Relaxed structures from a DFT study of an O vacancy in a stack of amorphous Al2O3 between W(110) electrodes with 6.2 more O per nm²

They can include metastable forms and reference structures, such as a clean host or a free molecule. Learned potentials proposed many of the starting structures, and made any amorphous part.

A periodic cell (Al66O112W80), relaxed in r2SCAN:
258
Lattice="10.3903 0 0 -0.9665 10.9352 0 0.2203 -0.4904 27.9733" pbc="T T T"
W 0.171 5.726 0
W 5.209 6.957 0.041
W 5.046 9.605 0.011
W 3.157 2.231 0.125
W 0.539 2.857 0.058
W 5.669 4.165 0.087
W 2.665 7.644 0.072
W 8.965 10.067 2.139
W 4.619 0.48 2.203
W 1.972 1.17 2.231
W 9.666 1.881 2.183
W 7.05 2.527 2.215
W 4.353 3.232 2.237
W 1.695 3.938 2.19
W 9.429 4.618 2.167
W 6.785 5.26 2.194
W 1.459 6.662 2.196
W 9.215 7.339 2.172
W 6.551 8 2.151
W 1.229 9.388 2.177
W 6.288 10.719 2.157
W 4.118 5.957 2.255
W 3.882 8.69 2.257
W 0.738 0.151 4.434
W 8.485 0.832 4.432
W 0.499 2.891 4.448
W 8.224 3.578 4.448
W 0.247 5.624 4.433
W 7.992 6.302 4.421
W 0.004 8.367 4.426
W 7.745 9.039 4.405
W 5.087 9.717 4.44
W 5.811 1.516 4.458
W 3.158 2.189 4.462
W 5.587 4.247 4.472
W 2.917 4.935 4.463
W 5.339 6.972 4.462
W 2.66 7.676 4.468
W 2.421 10.404 4.48
W 9.207 7.341 6.632
W 6.529 8.008 6.637
W 6.3 10.77 6.635
W 4.618 0.5 6.739
W 9.68 1.883 6.695
W 7.054 2.554 6.69
W 4.359 3.222 6.706
W 1.682 3.912 6.676
W 9.443 4.615 6.699
W 4.118 5.967 6.716
W 1.464 6.638 6.671
W 3.858 8.7 6.712
W 1.237 9.405 6.726
W 8.96 10.101 6.675
W 1.956 1.171 6.757
W 6.791 5.272 6.752
W -0.062 8.322 8.774
W 7.803 9.101 8.754
W 5.264 9.734 8.789
W 8.457 0.979 8.902
W 5.744 1.548 8.916
W 3.149 2.216 8.855
W 5.609 4.154 8.9
W 2.833 4.879 8.861
W 0.146 5.718 8.912
W 7.982 6.448 8.9
W 5.334 7.114 8.905
W 2.57 7.675 8.946
W 0.73 0.214 9.044
W 0.488 2.863 9.014
W 8.229 3.677 9.007
W 2.396 10.297 9.12
O 6.789 0.445 10.246
O 4.436 5.217 10.168
O 1.798 6.027 10.193
O 9.287 9.473 10.224
O 2.138 3.455 10.298
O 4.209 1.172 10.446
O 10.081 4.211 10.368
O 6.755 6.629 10.444
O 10.022 1.366 10.451
O 2.004 -0.16 10.576
O 7.056 3.847 10.58
O 2.673 8.89 10.853
Al 4.388 8.376 10.998
Al 1.083 4.359 11.646
Al 6.922 -0.034 11.914
Al 4.292 5.327 11.9
Al 1.223 9.601 11.915
Al 8.79 9.616 11.939
O 8.617 -0.038 12.21
Al 4.075 1.085 12.235
Al 6.872 6.872 12.235
O 4.934 6.963 12.193
O 8.273 8.005 12.234
O 5.303 9.309 12.217
Al 9.81 1.497 12.337
Al 7.277 3.952 12.413
O 0.811 2.741 12.527
O 0.734 7.978 12.512
O 5.421 4.213 12.565
O 8.372 2.54 12.717
O 2.733 5.271 12.661
O 0.351 5.57 12.734
O 8.014 5.564 12.652
Al 9.477 6.769 12.824
O 5.758 0.863 12.922
O -0.288 10.358 12.859
O 2.388 10.532 12.939
O 3.533 2.512 13.175
Al 1.785 6.715 13.209
Al 5.002 8.225 13.668
O 3.213 8.048 13.811
Al 1.884 2.556 13.884
Al 4.976 3.393 14.11
O 6.455 7.249 14.092
O 9.85 1.146 14.239
O 6.847 3.621 14.313
Al 2.434 9.515 14.431
Al 8.378 2.128 14.503
O 9.321 7.333 14.554
Al 5.778 0.322 14.664
Al 0.67 -0.091 14.813
O 5.384 9.553 14.827
O 2.015 1.139 14.943
O 1.5 3.774 15.134
O 1.568 6.58 15.069
O 0.824 9.307 15.103
O 4.899 1.912 15.229
O 4.173 4.513 15.33
Al 7.729 7.354 15.313
O 7.195 1.13 15.43
Al 2.499 5.155 15.543
O 3.299 10.563 15.533
O 8.993 3.418 15.596
Al 7.552 4.405 15.748
Al 0.264 7.709 15.665
Al 3.421 1.105 16.033
Al 0.156 3.635 16.355
O 7.931 5.966 16.373
O 7.365 8.689 16.407
Al 5.653 9.107 16.541
O -0.827 10.631 16.645
Al 6.194 2.001 16.719
O 6.336 3.746 16.774
Al 4.666 4.234 17.136
O 4.492 7.948 17.125
O 0.207 5.178 17.21
O 9.759 7.837 17.224
O 2.87 5.221 17.305
O 0.562 2.431 17.443
O 4.449 2.345 17.513
O 2.634 0.625 17.558
Al 8.631 9.365 17.585
Al 0.87 0.824 17.849
O 5.198 10.264 17.828
Al 9.1 6.131 17.957
O 7.212 1.641 18.081
Al 3.836 6.69 18.144
O 5.22 5.54 18.246
O 2.343 8.326 18.355
Al 1.46 5.266 18.607
Al 3.805 9.353 18.585
O 8.252 4.512 18.668
Al 7.708 0.056 18.811
Al 3.684 1.337 18.774
O 7.821 6.884 19.122
Al 7.782 2.887 19.232
Al 6.678 5.317 19.295
O 0.194 6.417 19.302
Al 0.905 8.094 19.367
O -0.207 9.401 19.548
O 2.892 6.089 19.561
O 4.19 -0.118 19.656
O 1.04 1.067 19.679
O 6.158 3.525 19.78
O 0.927 4.086 19.821
O 3.36 2.585 19.945
O 4.524 8.275 19.885
O 8.65 1.58 20.015
Al 1.607 2.59 20.37
O 6.161 10.548 20.547
Al 0.859 -0.323 20.805
Al -0.198 5.224 20.849
Al 3.285 7.266 20.797
Al 7.829 7.133 20.895
Al 4.861 3.174 20.98
O 6.46 5.971 21.009
O 1.699 8.04 21.036
Al 5.487 9.049 21.24
Al 8.327 0.644 21.432
O 8.992 4.091 21.401
Al 3.997 0.059 21.463
O 9.429 6.805 21.541
O 9.796 -0.301 21.846
O 3.921 4.522 21.777
O 2.237 0.163 21.904
O 4.816 1.595 21.891
O 7.131 8.478 21.854
O 1.135 5.577 22.016
O 1.648 2.752 22.141
O 3.993 9.64 22.127
O 4.322 7.138 22.237
O 6.148 3.742 22.358
Al 5.352 5.541 22.384
Al 0.682 7.329 22.364
Al 7.905 3.492 22.544
Al 2.305 4.382 22.493
O 7.587 1.713 22.623
Al 8.458 9.151 23.106
O -0.134 8.677 23.196
Al 5.888 2.024 23.286
Al 1.503 1.328 23.382
Al 3.617 8.417 23.503
O 2.131 7.263 23.715
O 5.881 5.845 24.065
O -0.001 2.15 24.195
O 2.549 4.534 24.233
O 7.566 10.423 24.152
O 5.7 0.495 24.254
O 3.066 1.639 24.261
O 8.018 3.801 24.302
O 8.114 7.785 24.336
O 0.93 -0.071 24.448
O 5.27 8.637 24.366
O 2.532 9.671 24.383
O 5.262 3.127 24.64
O -0.124 5.336 24.657
Al 0.775 9.253 24.741
Al 5.933 10.266 24.831
Al 4.056 0.311 24.907
Al 9.696 3.62 24.93
Al 1.562 6.028 24.913
Al 6.483 7.314 24.909
Al 3.518 3.236 24.978
Al 9.747 0.57 25.092
Al 6.475 4.473 25.205
Al 9.19 6.704 25.363
O 0.384 7.598 25.566
O 7.639 5.836 25.856
O 8.659 1.576 26.174
O 2.758 3.017 26.549
O 5.123 4.883 26.546
O 8.77 10.196 26.549
O 6.866 -0.352 26.603
O 2.166 5.752 26.59
O 6.327 7.924 26.636
O 1.034 9.679 26.625
O 4.252 0.5 26.65
O 10.182 3.599 26.672
W 0.226 7.858 27.74
W 8.349 2.934 27.839
W 8.628 0.358 27.87
W 3.207 4.473 27.93
W 8.203 5.774 27.897
W 8.099 8.429 27.923
W 0.872 -0.231 27.969
W 5.939 1.01 27.958
W 2.642 9.772 27.959

A periodic cell (Al66O112W80), relaxed in HSE06:
258
Lattice="10.3903 0 0 -0.9665 10.9352 0 0.2203 -0.4904 27.9733" pbc="T T T"
W 0.647 0.254 0.006
W 0.171 5.718 0.004
W 5.047 9.6 0.019
W 3.167 2.231 0.137
W 0.544 2.858 0.062
W 5.676 4.167 0.096
W 5.213 6.959 0.052
W 2.666 7.635 0.081
W 8.968 10.069 2.139
W 4.625 0.482 2.206
W 1.977 1.172 2.231
W 9.668 1.884 2.187
W 7.058 2.532 2.219
W 4.355 3.233 2.24
W 1.696 3.94 2.192
W 9.436 4.623 2.168
W 6.788 5.26 2.196
W 1.459 6.663 2.197
W 9.216 7.34 2.177
W 6.554 8.003 2.155
W 1.233 9.391 2.179
W 6.29 10.72 2.161
W 4.12 5.958 2.254
W 3.883 8.69 2.26
W 0.74 0.151 4.429
W 8.49 0.834 4.429
W 0.501 2.895 4.444
W 8.222 3.583 4.449
W 0.248 5.626 4.432
W 7.996 6.305 4.42
W 0.002 8.37 4.424
W 7.744 9.041 4.406
W 5.088 9.72 4.437
W 5.813 1.519 4.458
W 3.16 2.192 4.458
W 5.589 4.252 4.471
W 2.918 4.937 4.461
W 5.341 6.973 4.463
W 2.66 7.681 4.465
W 2.421 10.405 4.479
W 9.21 7.345 6.628
W 6.53 8.011 6.629
W 6.301 10.771 6.631
W 4.622 0.506 6.733
W 9.679 1.887 6.686
W 7.055 2.558 6.681
W 4.361 3.226 6.702
W 1.683 3.921 6.667
W 9.441 4.618 6.702
W 4.116 5.975 6.709
W 1.464 6.643 6.66
W 3.857 8.704 6.706
W 1.241 9.411 6.718
W 8.96 10.106 6.666
W 1.959 1.178 6.751
W 6.794 5.277 6.754
W 7.812 9.094 8.739
W 3.146 2.225 8.835
W 2.838 4.884 8.849
W -0.066 8.33 8.761
W 5.274 9.74 8.777
W 8.45 0.994 8.893
W 5.742 1.547 8.906
W 5.611 4.159 8.89
W 0.159 5.728 8.895
W 7.976 6.473 8.906
W 5.341 7.124 8.892
W 2.573 7.685 8.937
W 0.724 0.217 9.03
W 0.487 2.869 9.001
W 8.223 3.66 9
W 2.393 10.301 9.114
O 6.782 0.437 10.223
O 4.434 5.215 10.151
O 1.806 6.036 10.16
O 9.292 9.487 10.197
O 2.124 3.464 10.266
O 10.074 4.222 10.334
O 4.205 1.167 10.418
O 10.027 1.379 10.426
O 6.747 6.629 10.434
O 2.001 -0.157 10.552
O 7.057 3.881 10.561
O 2.676 8.903 10.823
Al 4.39 8.377 10.986
Al 1.078 4.369 11.623
Al 6.918 -0.039 11.892
Al 4.289 5.335 11.882
Al 1.218 9.606 11.893
Al 8.788 9.629 11.913
O 8.614 -0.025 12.18
Al 4.071 1.086 12.214
Al 6.867 6.89 12.224
O 4.93 6.968 12.185
O 8.274 8.017 12.211
O 5.303 9.307 12.21
Al 9.802 1.511 12.319
Al 7.268 3.97 12.399
O 0.807 2.756 12.512
O 0.738 7.988 12.503
O 5.412 4.222 12.56
O 2.723 5.279 12.632
O 8.005 5.58 12.642
O 8.364 2.555 12.703
O 0.345 5.585 12.704
Al 9.471 6.781 12.805
O -0.294 10.363 12.839
O 5.751 0.855 12.902
O 2.38 10.536 12.916
O 3.528 2.51 13.161
Al 1.778 6.718 13.195
Al 4.995 8.231 13.661
O 3.207 8.052 13.8
Al 1.877 2.567 13.871
Al 4.967 3.401 14.104
O 6.454 7.265 14.077
O 9.844 1.153 14.215
O 6.84 3.63 14.302
Al 2.422 9.52 14.406
Al 8.369 2.136 14.484
O 9.311 7.339 14.535
Al 5.766 0.323 14.647
Al 0.668 -0.08 14.794
O 5.365 9.553 14.83
O 2.009 1.15 14.932
O 1.486 3.775 15.132
O 1.556 6.58 15.056
O 0.815 9.312 15.084
O 4.891 1.916 15.218
O 4.152 4.51 15.329
Al 7.725 7.354 15.302
O 7.183 1.137 15.406
O 3.284 10.572 15.508
O 8.985 3.417 15.586
Al 2.48 5.157 15.552
Al 0.251 7.715 15.643
Al 7.547 4.404 15.741
Al 3.413 1.109 16.023
Al 0.143 3.63 16.357
O 7.929 5.965 16.359
O 7.35 8.687 16.394
Al 5.639 9.104 16.542
O -0.827 10.635 16.629
Al 6.184 2.006 16.697
O 6.325 3.749 16.758
Al 4.659 4.233 17.131
O 4.491 7.946 17.143
O 0.201 5.169 17.22
O 9.74 7.835 17.2
O 2.861 5.234 17.308
O 0.532 2.421 17.44
O 4.441 2.346 17.502
Al 8.621 9.366 17.55
O 2.63 0.638 17.552
Al 0.865 0.823 17.848
O 5.203 10.25 17.84
Al 9.095 6.13 17.956
O 7.191 1.636 18.064
O 5.213 5.53 18.25
Al 3.831 6.687 18.155
O 2.359 8.315 18.388
Al 1.456 5.267 18.616
Al 3.82 9.341 18.608
O 8.234 4.5 18.661
Al 7.709 0.061 18.811
Al 3.687 1.335 18.771
O 7.823 6.865 19.133
Al 7.76 2.878 19.217
Al 6.674 5.309 19.303
O 0.199 6.418 19.304
Al 0.926 8.088 19.405
O 2.896 6.08 19.572
O -0.173 9.398 19.576
O 4.194 -0.119 19.659
O 1.042 1.071 19.682
O 6.154 3.52 19.791
O 0.94 4.085 19.835
O 4.535 8.264 19.906
O 8.618 1.557 19.994
O 3.369 2.573 19.954
Al 1.62 2.587 20.384
O 6.172 10.525 20.548
Al 0.865 -0.317 20.813
Al 3.297 7.254 20.811
Al -0.191 5.214 20.865
Al 7.838 7.118 20.905
Al 4.864 3.167 20.996
O 6.463 5.962 21.021
O 1.714 8.019 21.065
Al 5.496 9.037 21.255
Al 8.326 0.634 21.428
O 8.998 4.079 21.409
Al 4.004 0.058 21.467
O 9.439 6.792 21.548
O 3.926 4.515 21.796
O 9.798 -0.299 21.851
O 2.243 0.166 21.911
O 4.822 1.589 21.904
O 7.143 8.466 21.863
O 1.136 5.563 22.041
O 3.999 9.636 22.136
O 1.656 2.746 22.156
O 4.328 7.131 22.255
O 6.151 3.734 22.37
Al 5.36 5.531 22.403
Al 0.688 7.316 22.384
Al 7.908 3.484 22.549
Al 2.311 4.374 22.515
O 7.587 1.706 22.619
Al 8.462 9.144 23.122
O -0.133 8.664 23.212
Al 5.892 2.02 23.299
Al 1.512 1.321 23.402
Al 3.623 8.413 23.514
O 2.132 7.259 23.737
O 5.886 5.834 24.085
O 0.011 2.14 24.222
O 7.577 10.417 24.172
O 5.71 0.49 24.272
O 3.073 1.631 24.284
O 8.022 3.79 24.307
O 2.552 4.526 24.255
O 8.119 7.777 24.354
O 5.279 8.633 24.38
O 2.54 9.665 24.401
O 0.938 -0.083 24.462
O 5.263 3.122 24.653
O -0.123 5.327 24.683
Al 0.783 9.238 24.751
Al 5.943 10.26 24.848
Al 4.067 0.304 24.925
Al 1.56 6.021 24.933
Al 6.491 7.303 24.926
Al 3.521 3.229 25.003
Al 9.693 3.609 24.95
Al 9.761 0.563 25.116
Al 6.481 4.458 25.23
Al 9.194 6.699 25.387
O 0.391 7.588 25.585
O 7.635 5.833 25.87
O 8.665 1.567 26.192
O 6.87 -0.355 26.623
O 2.748 3.008 26.571
O 5.095 4.874 26.576
O 2.167 5.745 26.613
O 8.767 10.186 26.577
O 4.26 0.492 26.672
O 10.18 3.591 26.693
O 6.326 7.92 26.656
O 1.026 9.655 26.651
W 0.232 7.86 27.748
W 8.355 2.923 27.846
W 8.625 0.359 27.875
W 3.213 4.472 27.935
W 8.206 5.785 27.9
W 8.101 8.426 27.93
W 5.936 1.002 27.966
W 2.638 9.77 27.97

A periodic cell (Al66O114W80), relaxed in r2SCAN:
260
Lattice="10.3903 0 0 -0.9665 10.9352 0 0.2203 -0.4904 27.9733" pbc="T T T"
W 0.626 0.25 0
W 5.688 1.45 0.034
W 0.541 2.86 0.001
W 5.517 4.113 0.048
W 2.894 4.955 0.016
W 0.106 5.731 0.005
W 5.008 9.576 0.007
W 5.144 6.969 0.052
W 2.605 7.64 0.098
W 3.127 2.194 0.167
W 9.372 4.567 2.146
W 6.494 7.95 2.135
W 8.918 10.026 2.142
W 4.58 0.436 2.217
W 1.917 1.138 2.237
W 9.618 1.826 2.21
W 6.997 2.486 2.225
W 1.626 3.888 2.216
W 6.728 5.21 2.163
W 1.393 6.626 2.213
W 9.148 7.293 2.155
W 1.178 9.353 2.186
W 6.249 10.671 2.164
W 4.295 3.189 2.273
W 4.063 5.909 2.257
W 3.832 8.652 2.268
W 0.701 0.109 4.448
W 8.445 0.794 4.43
W 8.178 3.543 4.445
W 0.196 5.588 4.431
W 7.948 6.264 4.409
W -0.042 8.333 4.431
W 7.703 8.999 4.401
W 5.046 9.678 4.444
W 5.773 1.475 4.466
W 3.118 2.149 4.473
W 0.452 2.853 4.454
W 5.545 4.214 4.476
W 2.87 4.899 4.469
W 5.299 6.933 4.458
W 2.615 7.637 4.472
W 2.378 10.367 4.486
W 9.163 7.303 6.629
W 6.487 7.97 6.635
W 6.261 10.729 6.636
W 4.578 0.461 6.743
W 9.638 1.846 6.698
W 7.015 2.514 6.688
W 4.318 3.185 6.707
W 1.639 3.875 6.674
W 9.399 4.58 6.694
W 6.748 5.235 6.747
W 4.075 5.931 6.714
W 1.42 6.603 6.674
W 3.817 8.663 6.716
W 1.197 9.365 6.731
W 8.917 10.065 6.677
W 1.914 1.132 6.761
W -0.101 8.288 8.775
W 7.764 9.066 8.755
W 5.233 9.711 8.788
W 8.422 0.945 8.9
W 5.711 1.52 8.915
W 3.114 2.184 8.854
W 5.577 4.126 8.89
W 2.793 4.851 8.852
W 0.105 5.682 8.904
W 7.947 6.413 8.892
W 5.297 7.077 8.902
W 2.535 7.649 8.947
W 0.703 0.183 9.043
W 0.453 2.831 9.009
W 8.194 3.649 9.003
W 2.366 10.269 9.123
O 4.411 5.222 10.142
O 6.757 0.422 10.248
O 1.751 5.983 10.192
O 9.252 9.453 10.21
O 2.111 3.423 10.283
O 4.177 1.147 10.445
O 9.998 1.348 10.444
O 10.047 4.179 10.36
O 6.724 6.611 10.436
O 7.022 3.829 10.572
O 1.01 10.731 10.58
O 2.662 8.866 10.854
Al 4.377 8.364 10.995
Al 1.073 4.356 11.622
Al 6.908 -0.034 11.922
Al 4.272 5.325 11.875
Al 1.229 9.57 11.932
Al 8.773 9.608 11.926
O 8.606 -0.042 12.201
Al 4.057 1.083 12.237
Al 6.85 6.869 12.22
O 4.918 6.956 12.187
O 8.252 7.995 12.206
O 5.294 9.303 12.209
Al 9.774 1.526 12.316
Al 7.234 3.948 12.409
O 0.789 2.748 12.511
O 5.383 4.202 12.537
O 0.723 7.933 12.468
O 2.707 5.25 12.618
O 7.984 5.558 12.637
O 8.326 2.535 12.708
O 0.324 5.54 12.725
Al 9.461 6.751 12.78
O 5.742 0.869 12.923
O -0.29 10.305 12.855
O 2.409 10.511 12.943
O 3.499 2.517 13.153
Al 1.769 6.681 13.182
Al 4.997 8.235 13.666
O 3.225 8.038 13.829
Al 1.849 2.537 13.877
Al 4.93 3.4 14.095
O 6.444 7.265 14.082
O 9.857 1.161 14.19
O 6.792 3.642 14.293
Al 8.379 2.127 14.496
O 9.31 7.338 14.506
Al 2.492 9.522 14.458
Al 0.698 -0.116 14.719
Al 5.751 0.364 14.675
O 5.377 9.591 14.816
O 2.033 1.096 14.874
O 1.553 6.517 15.026
O 0.882 9.247 15.026
O 4.855 1.925 15.22
O 1.478 3.674 15.223
O 4.124 4.519 15.312
Al 7.73 7.348 15.278
O 7.172 1.163 15.439
O 8.969 3.474 15.518
Al 2.442 5.102 15.562
Al 0.292 7.681 15.571
O 3.297 10.582 15.617
Al 7.518 4.428 15.71
Al 3.341 1.117 16.074
O 7.937 5.98 16.344
Al 0.078 3.561 16.41
O 7.391 8.694 16.389
O -0.752 10.551 16.436
Al 5.697 9.163 16.525
Al 6.135 2.052 16.703
O 6.292 3.793 16.746
Al 4.64 4.294 17.127
O -0.571 7.794 17.143
O 4.525 8.036 17.112
O 0.234 5.123 17.235
O 2.877 5.254 17.302
Al 8.793 9.29 17.332
O 0.106 2.291 17.492
O 4.39 2.346 17.502
O 2.426 0.752 17.572
Al 9.142 6.132 17.934
O 5.397 10.247 17.91
Al 0.53 0.711 17.953
O 7.156 1.738 18.072
Al 3.826 6.779 18.122
O 5.233 5.638 18.186
O 2.46 8.305 18.38
O 8.29 10.536 18.463
O 8.238 4.59 18.614
Al 1.51 5.284 18.615
Al 3.92 9.383 18.602
Al 3.554 1.36 18.766
Al 7.679 0.258 18.915
O 7.897 6.971 19.087
Al 7.765 2.989 19.198
Al 6.685 5.42 19.246
O 0.276 6.458 19.291
Al 1.054 8.102 19.447
O 4.219 -0.079 19.604
O 2.962 6.091 19.565
O 0.024 9.436 19.647
O 6.145 3.64 19.736
O 1.021 1.135 19.769
O 0.993 4.112 19.827
O 4.607 8.292 19.895
O 3.379 2.612 19.971
O 8.515 1.663 20.057
Al 1.64 2.63 20.445
O 6.215 10.552 20.584
Al 3.404 7.242 20.809
Al 0.961 -0.274 20.865
Al -0.095 5.267 20.857
Al 7.932 7.18 20.871
Al 4.895 3.224 20.954
O 6.537 6.041 20.974
O 1.841 8.021 21.089
O 9.062 4.127 21.295
Al 5.555 9.036 21.277
Al 4.081 0.109 21.44
Al 8.372 0.662 21.467
O 9.526 6.836 21.541
O 3.997 4.587 21.791
O 7.23 8.51 21.841
O 9.859 -0.256 21.855
O 2.345 0.236 21.948
O 4.905 1.643 21.863
O 1.219 5.59 22.058
O 4.061 9.692 22.125
O 1.733 2.818 22.209
O 4.457 7.207 22.238
O 6.244 3.798 22.31
Al 7.995 3.506 22.437
Al 5.452 5.582 22.36
Al 0.782 7.355 22.393
Al 2.416 4.425 22.582
O 7.659 1.749 22.653
Al 8.539 9.222 23.083
O -0.037 8.729 23.192
Al 5.954 2.063 23.275
Al 1.638 1.423 23.47
Al 3.689 8.487 23.508
O 2.239 7.305 23.738
O 5.956 5.885 24.052
O 7.627 10.489 24.139
O 0.094 2.196 24.232
O 8.211 3.909 24.15
O 5.762 0.545 24.266
O 2.67 4.601 24.317
O 8.19 7.893 24.303
O 5.354 8.695 24.349
O 3.193 1.778 24.36
O 2.602 9.733 24.402
O 1.009 -0.011 24.467
O 5.441 3.187 24.613
O -0.019 5.416 24.634
Al 0.848 9.314 24.751
Al 6 10.323 24.836
Al 4.121 0.383 24.926
Al 9.83 3.706 24.871
Al 1.66 6.083 24.94
Al 6.57 7.371 24.894
Al 6.723 4.501 25.003
Al 9.805 0.61 25.101
Al 3.72 3.415 25.219
Al 9.277 6.801 25.293
O 0.46 7.651 25.566
O 7.717 6.007 25.746
O 8.645 1.54 26.17
O 4.618 4.574 26.526
O 8.765 10.184 26.546
O 6.854 -0.377 26.626
O 2.563 2.947 26.643
O 10.129 3.631 26.649
O 2.098 5.737 26.648
O 6.281 7.906 26.636
O 1.037 9.728 26.628
O 4.252 0.488 26.682
O 7.201 3.933 26.668
W 8.118 5.777 27.823
W 0.197 7.841 27.751
W 8.613 0.333 27.875
W 8.406 2.849 27.872
W 8.083 8.41 27.919
W 2.609 9.755 27.97
